Relaxed structures from a DFT study of PdBr2 (C2/c)

They can include metastable forms and reference structures, such as a clean host or a free molecule. Learned potentials proposed many of the starting structures, and made any amorphous part.

A crystal (PdBr2), relaxed in rev-vdW-DF2:
{"group": "C2/c", "cell": {"a": 12.824, "b": 4.021, "c": 6.591, "beta": 101.36}, "sites": [["Br", "8f", 0.1331, 0.3184, 0.8011], ["Pd", "4b", 0, 0.5, 0]]}
